Relaxed structures from a DFT study of interstitial As in Si (Fd-3m)

They can include metastable forms and reference structures, such as a clean host or a free molecule. Learned potentials proposed many of the starting structures, and made any amorphous part.

A periodic cell (AsSi256, charge -1), relaxed in r2SCAN:
257
Lattice="-10.8885 10.8885 10.8885 10.8885 -10.8885 10.8885 10.8885 10.8885 -10.8885" pbc="T T T"
Si 10.885 8.166 -8.163
Si 12.243 9.531 -6.803
Si 9.509 12.242 -6.809
Si 8.178 8.169 -5.451
Si 16.329 5.445 -5.443
Si 13.606 8.168 -5.444
Si 10.878 10.89 -5.444
Si 8.152 13.607 -5.44
Si 4.086 4.093 -4.087
Si 9.527 4.083 -4.082
Si 14.974 4.081 -4.082
Si 6.806 6.811 -4.095
Si 12.251 6.804 -4.079
Si 9.528 9.525 -4.078
Si 6.796 12.249 -4.068
Si 4.089 15.056 -3.993
Si 5.441 2.727 -2.724
Si 10.888 2.721 -2.721
Si 8.16 5.448 -2.727
Si 13.61 5.443 -2.721
Si 5.438 8.176 -2.738
Si 10.888 8.168 -2.718
Si 8.169 10.893 -2.719
Si 5.447 13.624 -2.707
Si 2.72 16.389 -2.665
Si 4.081 1.367 -1.361
Si 9.518 1.365 -1.364
Si 6.802 4.087 -1.363
Si 12.253 4.079 -1.359
Si 17.693 4.074 -1.353
Si 4.082 6.811 -1.372
Si 9.525 6.804 -1.363
Si 14.969 6.804 -1.359
Si 6.803 9.528 -1.369
Si 4.083 12.252 -1.361
Si 1.366 14.978 -1.348
Si 5.441 0.007 0.002
Si 21.771 0.002 0
Si 2.715 2.728 -0.004
Si 8.16 2.73 0.002
Si 13.626 2.724 -0.002
Si 19.023 2.695 0.022
Si 5.437 5.45 -0.006
Si 10.884 5.444 0.001
Si 16.329 5.443 -0.001
Si 2.718 8.164 -0.005
Si 8.162 8.169 -0.004
Si 13.609 8.165 0.004
Si 0 10.882 0.003
Si 5.444 10.887 -0.004
Si 2.727 13.608 0.004
Si 0.011 16.329 0.008
Si 12.151 1.459 1.319
Si 9.513 -1.353 1.362
Si 4.082 -1.345 1.375
Si 17.637 1.314 1.378
Si 1.354 1.366 1.36
Si 6.801 1.367 1.362
Si 4.078 4.087 1.357
Si 9.485 4.125 1.368
Si 14.968 4.093 1.368
Si 1.355 6.802 1.357
Si 6.788 6.821 1.357
Si 12.245 6.805 1.362
Si -1.363 9.525 1.363
Si 4.083 9.523 1.356
Si 9.524 9.53 1.358
Si 1.382 12.226 1.36
Si 6.803 12.25 1.359
Si -1.306 14.918 1.362
Si 4.084 14.974 1.365
Si 1.362 17.699 1.369
Si 5.442 -2.716 2.727
Si 10.871 -2.705 2.724
Si 2.714 0.006 2.725
Si 8.158 0.008 2.729
Si 19.041 -0.02 2.724
Si -0.014 2.718 2.724
Si 5.438 2.725 2.718
Si 16.291 2.72 2.737
Si 10.832 2.78 2.732
Si -2.729 5.437 2.728
Si 2.715 5.443 2.72
Si 13.603 5.449 2.73
Si 8.137 5.474 2.724
Si -0.003 8.163 2.723
Si 5.435 8.172 2.722
Si 10.886 8.171 2.719
Si -2.724 10.886 2.723
Si 2.733 10.875 2.724
Si 8.164 10.89 2.72
Si 0.036 13.574 2.726
Si 5.444 13.61 2.723
Si -2.635 16.25 2.73
Si 2.723 16.333 2.726
As 15.106 -0.679 2.859
Si 13.142 0.418 3.104
Si 4.082 -4.08 4.086
Si 9.525 -4.079 4.087
Si 6.803 -1.361 4.089
Si 17.679 -1.383 4.068
Si 4.08 1.358 4.077
Si 9.508 1.373 4.097
Si 1.352 4.08 4.079
Si 6.795 4.088 4.079
Si 12.233 4.107 4.102
Si 17.677 4.079 4.083
Si -1.365 6.802 4.082
Si 4.077 6.804 4.08
Si 9.518 6.818 4.082
Si 1.36 9.523 4.082
Si 6.802 9.531 4.081
Si -1.359 12.244 4.083
Si 4.085 12.246 4.084
Si -4.074 14.967 4.084
Si 1.369 14.964 4.086
Si -1.348 17.683 4.088
Si 12.095 -1.329 4.188
Si 14.905 1.54 4.231
Si 10.894 -5.433 5.446
Si 13.625 -2.673 5.391
Si 5.439 -0.001 5.444
Si 16.314 0.024 5.432
Si 2.715 2.708 5.429
Si 8.151 2.732 5.45
Si -0.005 5.442 5.444
Si 5.438 5.441 5.437
Si -2.725 8.167 5.444
Si 2.72 8.163 5.443
Si 8.166 8.174 5.44
Si -0.001 10.884 5.443
Si 5.448 10.89 5.445
Si -2.72 13.607 5.446
Si 2.727 13.606 5.447
Si 0.009 16.327 5.447
Si 8.16 -2.721 5.456
Si 10.785 0.018 5.547
Si -5.446 5.451 5.456
Si 10.875 5.464 5.451
Si 13.576 2.856 5.584
Si 9.53 -6.798 6.804
Si 6.799 -4.087 6.81
Si 12.269 -4.054 6.776
Si 4.078 -1.361 6.806
Si 14.971 -1.339 6.794
Si 1.354 1.36 6.804
Si 6.798 1.355 6.808
Si 12.225 1.38 6.839
Si -1.369 4.082 6.801
Si 4.082 4.056 6.779
Si 9.524 4.086 6.808
Si -4.084 6.811 6.81
Si 1.36 6.8 6.802
Si 6.808 6.798 6.793
Si 12.257 6.814 6.808
Si -6.807 9.532 6.806
Si -1.365 9.527 6.803
Si 4.087 9.521 6.8
Si 9.57 9.527 6.765
Si 1.358 12.247 6.802
Si -4.086 12.251 6.805
Si 6.815 12.25 6.802
Si 9.463 -1.362 6.876
Si 2.726 5.405 8.127
Si 5.455 8.156 8.15
Si 8.235 10.892 8.105
Si 10.885 -8.161 8.169
Si 8.162 -5.449 8.171
Si 13.606 -5.43 8.153
Si 5.437 -2.722 8.17
Si 10.889 -2.726 8.165
Si 2.716 0 8.166
Si 8.123 0.002 8.212
Si 13.605 0.006 8.167
Si -0.005 2.725 8.167
Si 5.44 2.712 8.16
Si 10.873 2.732 8.193
Si -2.723 5.446 8.169
Si 8.167 5.444 8.166
Si -5.447 8.174 8.171
Si -0.005 8.165 8.16
Si 10.902 8.171 8.159
Si -8.168 10.894 8.167
Si -2.727 10.891 8.165
Si 2.72 10.883 8.155
Si 5.445 13.608 8.166
Si 6.905 9.511 9.427
Si 9.523 -9.521 9.531
Si 12.249 -6.795 9.519
Si 9.528 -4.086 9.527
Si 1.361 -1.362 9.532
Si 12.246 -1.361 9.524
Si -1.36 1.362 9.53
Si 4.077 1.359 9.527
Si 9.517 1.358 9.544
Si -4.083 4.092 9.539
Si 1.36 4.086 9.525
Si 6.809 4.065 9.517
Si 4.09 6.749 9.473
Si -1.363 6.808 9.53
Si 9.551 6.798 9.515
Si -9.528 9.536 9.531
Si -4.087 9.534 9.529
Si 1.353 9.532 9.516
Si 4.082 12.235 9.513
Si 6.777 -1.364 9.555
Si -6.805 6.844 9.566
Si 5.546 10.858 10.737
Si 2.677 8.071 10.792
Si 10.877 -5.453 10.891
Si 8.163 -2.726 10.891
Si 0.002 0.003 10.891
Si 5.427 0.001 10.904
Si -2.721 2.725 10.892
Si 2.72 2.724 10.886
Si 8.166 2.715 10.899
Si 5.46 5.422 10.875
Si -5.444 5.454 10.899
Si -0.001 5.451 10.894
Si 8.197 8.149 10.867
Si -8.17 8.192 10.913
Si -2.728 8.171 10.888
Si -0.015 10.886 10.883
Si 4.462 9.111 11.784
Si 9.511 -6.818 12.248
Si 4.088 4.081 12.244
Si 6.942 6.674 12.217
Si 9.525 9.524 12.247
Si 6.805 -4.089 12.252
Si 4.078 -1.363 12.257
Si 1.362 1.364 12.25
Si 6.8 1.359 12.257
Si -1.362 4.087 12.252
Si -4.083 6.812 12.257
Si 1.356 6.806 12.268
Si 5.589 7.99 13.547
Si 5.444 -2.725 13.611
Si 2.727 0.004 13.608
Si -0.001 2.726 13.61
Si 5.445 2.724 13.615
Si -2.724 5.449 13.616
Si 2.726 5.436 13.609
Si 4.095 6.809 14.932
Si 4.085 -4.083 14.975
Si 1.374 -1.36 14.957
Si 6.802 -1.361 14.972
Si -1.361 1.363 14.967
Si 4.081 1.366 14.974
Si -4.085 4.085 14.971
Si 1.358 4.087 14.971
Si 2.726 -2.718 16.33
Si 0.025 0.006 16.307
Si 5.442 0.002 16.332
Si -2.72 2.728 16.33
Si 2.721 2.73 16.335
Si 5.441 5.451 16.319
Si 1.361 1.367 17.694
